Relaxed structures from a DFT study of Te on Si's site at the single Shockley stacking fault (3,1) on (0001) in SiC (P63mc); 4H polytype

They can include metastable forms, forms that only their symmetry keeps from distorting, and reference structures, such as a clean host or a free molecule. Many lattices were held, and may come from another functional. Learned potentials proposed many of the starting structures, and made any amorphous part.

A periodic cell with the fault and a point defect at one site (144 C, 143 Si and 1 Te atoms), relaxed in r2SCAN:
288
Lattice="9.2277 -5.3276 0 0 10.6552 0 -1.538 -0.8879 30.2142" pbc="T T T"
Si 7.702 -2.668 0.007
Si 6.162 5.321 0.007
Te 0.319 -0.183 0.101
C 4.601 -2.656 1.89
C 7.679 -2.657 1.907
C 3.061 0.02 1.897
C 6.141 0.003 1.897
C 1.533 2.672 1.889
C 4.609 2.671 1.896
C 7.681 2.666 1.889
C -0.008 5.33 1.896
C 3.069 5.336 1.897
C 6.142 5.335 1.907
C 1.513 7.996 1.897
C -0.058 0.035 2.159
Si 3.058 -1.765 2.512
Si 6.136 -1.767 2.523
Si 4.608 0.898 2.524
Si 7.681 0.887 2.521
Si -0.008 3.557 2.524
Si 3.073 3.561 2.521
Si 6.144 3.557 2.524
Si 1.527 6.217 2.524
Si 4.599 6.226 2.523
Si 7.626 -4.402 2.595
Si 1.552 0.921 2.593
Si -0.021 8.852 2.593
C 3.061 -1.767 4.408
C 6.136 -1.768 4.415
C 4.605 0.898 4.416
C 7.68 0.892 4.413
C -0.01 3.557 4.415
C 3.068 3.559 4.413
C 6.143 3.559 4.415
C 1.525 6.219 4.416
C 4.6 6.226 4.415
C 7.653 -4.418 4.467
C 1.537 0.906 4.457
C -0.016 8.872 4.457
Si 4.601 -0.878 5.043
Si 7.677 -0.883 5.045
Si 6.144 1.782 5.046
Si 1.529 4.444 5.046
Si 4.604 4.45 5.045
Si 3.061 7.111 5.043
Si 6.124 -3.535 5.071
Si 1.531 -0.883 5.06
Si -0.017 1.789 5.065
Si 3.077 1.79 5.064
Si 7.671 4.449 5.065
Si -0.011 7.096 5.063
C 1.529 -0.882 6.948
C 4.602 -0.88 6.938
C 7.679 -0.884 6.939
C 6.144 1.782 6.94
C 1.529 4.444 6.94
C 4.605 4.448 6.939
C 3.063 7.11 6.938
C 6.132 -3.54 6.957
C -0.011 1.784 6.952
C 3.071 1.785 6.95
C 7.678 4.446 6.951
C -0.01 7.103 6.95
Si 7.676 -4.431 7.57
Si 3.067 -1.771 7.565
Si 6.139 -1.767 7.568
Si 1.53 0.895 7.568
Si 4.607 0.894 7.566
Si 7.679 0.891 7.567
Si -0.01 3.559 7.567
Si 3.068 3.56 7.567
Si 6.141 3.557 7.567
Si 1.529 6.219 7.566
Si 4.6 6.223 7.568
Si -0.01 8.883 7.568
C 7.682 -4.435 9.453
C 3.07 -1.772 9.45
C 6.145 -1.769 9.453
C 1.532 0.893 9.452
C 4.608 0.892 9.451
C 7.682 0.892 9.451
C -0.007 3.558 9.451
C 3.069 3.558 9.451
C 6.144 3.556 9.451
C 1.532 6.219 9.451
C 4.605 6.219 9.453
C -0.007 8.883 9.452
Si 4.608 -2.659 10.081
Si 7.683 -2.658 10.08
Si -0.006 0.005 10.08
Si 3.07 0.004 10.08
Si 6.146 0.005 10.083
Si 1.532 2.669 10.08
Si 4.607 2.668 10.081
Si 7.683 2.668 10.08
Si -0.006 5.333 10.081
Si 3.069 5.332 10.083
Si 6.144 5.332 10.081
Si 1.532 7.995 10.08
C 4.611 -2.66 11.971
C 7.686 -2.66 11.971
C -0.004 0.003 11.971
C 3.073 0.003 11.971
C 6.148 0.004 11.973
C 1.534 2.667 11.971
C 4.61 2.667 11.971
C 7.686 2.667 11.971
C -0.004 5.331 11.971
C 3.072 5.331 11.973
C 6.148 5.331 11.971
C 1.535 7.995 11.971
Si 7.686 -4.436 12.593
Si 3.073 -1.773 12.593
Si 6.149 -1.773 12.594
Si 1.535 0.891 12.593
Si 4.611 0.891 12.594
Si 7.687 0.891 12.594
Si -0.003 3.555 12.593
Si 3.073 3.555 12.594
Si 6.148 3.555 12.593
Si 1.535 6.219 12.594
Si 4.611 6.219 12.594
Si -0.003 8.882 12.593
C 7.689 -4.438 14.478
C 3.075 -1.774 14.478
C 6.151 -1.774 14.479
C 1.537 0.89 14.478
C 4.613 0.89 14.479
C 7.689 0.89 14.479
C 0 3.554 14.478
C 3.075 3.554 14.479
C 6.151 3.554 14.479
C 1.537 6.218 14.479
C 4.613 6.218 14.479
C -0.001 8.881 14.478
Si 6.152 -3.55 15.102
Si 1.538 -0.886 15.102
Si 4.614 -0.886 15.102
Si 7.69 -0.886 15.102
Si 0 1.778 15.102
Si 3.076 1.778 15.102
Si 6.152 1.778 15.102
Si 1.538 4.442 15.102
Si 4.614 4.441 15.102
Si 7.69 4.441 15.102
Si 0 7.105 15.103
Si 3.076 7.105 15.102
C 6.154 -3.552 16.987
C 1.54 -0.888 16.987
C 4.616 -0.888 16.987
C 7.692 -0.888 16.987
C 0.002 1.776 16.987
C 3.078 1.776 16.987
C 6.154 1.776 16.987
C 1.54 4.44 16.987
C 4.616 4.44 16.987
C 7.692 4.44 16.987
C 0.002 7.104 16.988
C 3.078 7.104 16.987
Si 4.616 -2.664 17.615
Si 7.692 -2.664 17.616
Si 0.002 0 17.616
Si 3.078 0 17.616
Si 6.154 0 17.615
Si 1.54 2.664 17.615
Si 4.616 2.664 17.616
Si 7.692 2.664 17.616
Si 0.002 5.328 17.616
Si 3.079 5.328 17.615
Si 6.154 5.327 17.616
Si 1.54 7.991 17.616
C 4.618 -2.667 19.504
C 7.694 -2.666 19.505
C 0.005 -0.002 19.506
C 3.081 -0.003 19.505
C 6.157 -0.002 19.505
C 1.543 2.662 19.505
C 4.619 2.662 19.505
C 7.695 2.661 19.506
C 0.005 5.325 19.505
C 3.081 5.326 19.505
C 6.157 5.325 19.506
C 1.543 7.989 19.506
Si 6.157 -3.554 20.133
Si 1.543 -0.891 20.134
Si 4.619 -0.892 20.131
Si 7.695 -0.891 20.132
Si 0.005 1.774 20.133
Si 3.081 1.773 20.132
Si 6.157 1.773 20.133
Si 1.545 4.437 20.131
Si 4.619 4.437 20.133
Si 7.695 4.437 20.134
Si 0.005 7.101 20.134
Si 3.081 7.101 20.134
C 6.159 -3.556 22.024
C 1.546 -0.893 22.024
C 4.622 -0.896 22.019
C 7.698 -0.892 22.022
C 0.008 1.772 22.024
C 3.084 1.77 22.022
C 6.159 1.77 22.024
C 1.549 4.436 22.019
C 4.621 4.435 22.024
C 7.697 4.435 22.025
C 0.008 7.099 22.024
C 3.084 7.099 22.025
Si 4.622 -2.669 22.649
Si 7.698 -2.667 22.646
Si 0.009 -0.004 22.646
Si 3.088 -0.007 22.642
Si 6.158 -0.008 22.643
Si 1.547 2.662 22.643
Si 4.62 2.658 22.646
Si 7.698 2.658 22.646
Si 0.012 5.32 22.642
Si 3.085 5.323 22.649
Si 6.159 5.324 22.644
Si 1.546 7.986 22.649
C 4.624 -2.671 24.535
C 7.7 -2.667 24.531
C 0.014 -0.003 24.533
C 3.095 -0.009 24.523
C 6.159 -0.012 24.525
C 1.552 2.663 24.525
C 4.622 2.657 24.531
C 7.699 2.653 24.533
C 0.018 5.316 24.523
C 3.087 5.323 24.535
C 6.161 5.323 24.528
C 1.549 7.985 24.536
Si 1.567 0.889 25.142
Si 7.703 0.863 25.142
Si 7.696 -4.442 25.154
Si 3.088 -1.781 25.166
Si 6.161 -1.784 25.166
Si 4.628 0.881 25.163
Si 0.013 3.543 25.163
Si 3.088 3.548 25.166
Si 6.157 3.547 25.154
Si 1.549 6.208 25.166
Si 4.625 6.209 25.168
Si 0.011 8.873 25.16
C 7.697 -4.438 27.044
C 7.706 0.842 27.017
C 1.586 0.898 27.018
C 6.155 3.546 27.044
C 3.089 -1.781 27.06
C 6.16 -1.788 27.06
C 4.633 0.882 27.059
C 0.015 3.539 27.059
C 3.091 3.552 27.06
C 1.549 6.208 27.06
C 4.63 6.207 27.064
C 0.003 8.879 27.061
Si 0.038 0.041 27.601
Si 7.675 2.611 27.601
Si 4.624 -2.674 27.69
Si 7.702 -2.669 27.686
Si 3.096 -0.004 27.685
Si 6.164 -0.016 27.683
Si 1.558 2.663 27.683
Si 4.625 2.658 27.686
Si 0.015 5.313 27.685
Si 3.091 5.325 27.69
Si 6.173 5.316 27.679
Si 1.549 7.986 27.682
C 0.182 0.207 29.425
C 7.602 2.404 29.425
C 4.621 -2.682 29.582
C 7.692 -2.658 29.58
C 6.139 -0.051 29.577
C 3.101 -0.003 29.578
C 1.577 2.702 29.578
C 4.611 2.66 29.58
C 0.016 5.309 29.578
C 3.095 5.332 29.581
C 6.154 5.327 29.574
C 1.547 7.987 29.561
Si 3.081 -3.554 30.202
Si 1.546 -0.887 30.205
Si 4.613 -0.913 30.21
Si 6.096 1.705 30.193
Si 3.08 1.775 30.211
Si 0.034 1.861 30.193
Si -1.534 4.438 30.21
Si 1.56 4.455 30.21
Si 0.004 7.097 30.205
